Computed properties of Rb3NbSe4 (I-43m)

Rb3NbSe4 was derived from Na3NbSe4 (I-43m; itself a constructed crystal) by replacing Na by Rb.

How was it computed?
Structure relaxed by PBEsol in the program VASP. Relaxed separately: the hybrid HSE06 (VASP), the machine-learned potential PET-OMat-S and r2SCAN (VASP).

Computing times, on virtual CPUs of a shared Intel Xeon server
Method | k-points | One run
PBEsol (VASP) | 5×5×5 | not given
r2SCAN (VASP) | 5×5×5 | not given
r2SCAN-L (VASP) | 5×5×5 | not given
TPSSh (VASP) | 3×3×3 | not given
HSE06 (VASP) | 3×3×3 | not given
PET-OMat-S | n/a | under 1 s on 1 CPU
PBEsol+DMFT (w2dynamics) | 6×6×6 | 13 min on 8 CPUs
One run is the wall time to compute the 8-atom cell from scratch, at fixed geometry with those k-points, plus any analysis of its bands, orbitals and charges, which differs between methods. Semilocal runs correct the energies, forces and stresses of TPSSh (VASP) and HSE06 (VASP) for a coarse k-mesh, and a single run's time leaves them out. DMFT's k-points and times are for primitive cells, which can have fewer atoms, and one run covers its bands and all the iterations of its loop.

A machine-learned potential finds that this structure, once disturbed, distorts and gains at least 10 meV per atom. The HSE06 k-mesh is coarse, which can put its gap about 0.05 eV off.

Where are the atoms?
Cubic, I-43m (No. 217), with a = 8.231 Å
Rb 6b (0, 0, 1/2)
Se 8c (0.331, 0.331, 0.331)
Nb 2a (0, 0, 0)

What does the calculation predict?
Property | PBEsol | HSE06 | PET-OMat-S | r2SCAN
Band gap (eV) | 1.77 | 2.70 | n/a | 2.13
Formation energy (eV/atom) | −1.053 | −1.226 | −1.098 | −1.314
Volume per atom (Å³) | 34.86 | 37.07 | 37.93 | 36.32
Harmonic-mean electron mass (m_e) | 0.916 | 0.901 | n/a | 0.993
Harmonic-mean hole mass (m_e) | 1.17 | 1.24 | n/a | 1.28
Long-wavelength refractive index | 2.09 | n/a | n/a | n/a
Highest TO phonon at Γ (cm⁻¹) | 306 | n/a | 298 | 308

In PBEsol the gap is direct; the valence edge is mainly Se p; the conduction edge is mainly Nb d. Local-orbital LDA in the program SIESTA disagrees on the volume per atom, giving 32.09 Å³. Dynamical mean-field theory (PBEsol+DMFT in w2dynamics; U = 3 eV and J = 0.48 eV on Nb d; a static U of 3 eV on Se p) describes the paramagnet at 600 K. Such results depend on U and J, and a gap is typically 0.6 eV off. The paramagnet is an insulator, whose states are 1% Nb d just below the gap and 62% just above. It has a gap of about 2.1 eV and no large unscreened d moment.

What is known of its stability?
At 0 K, PBEsol finds it unstable against strain.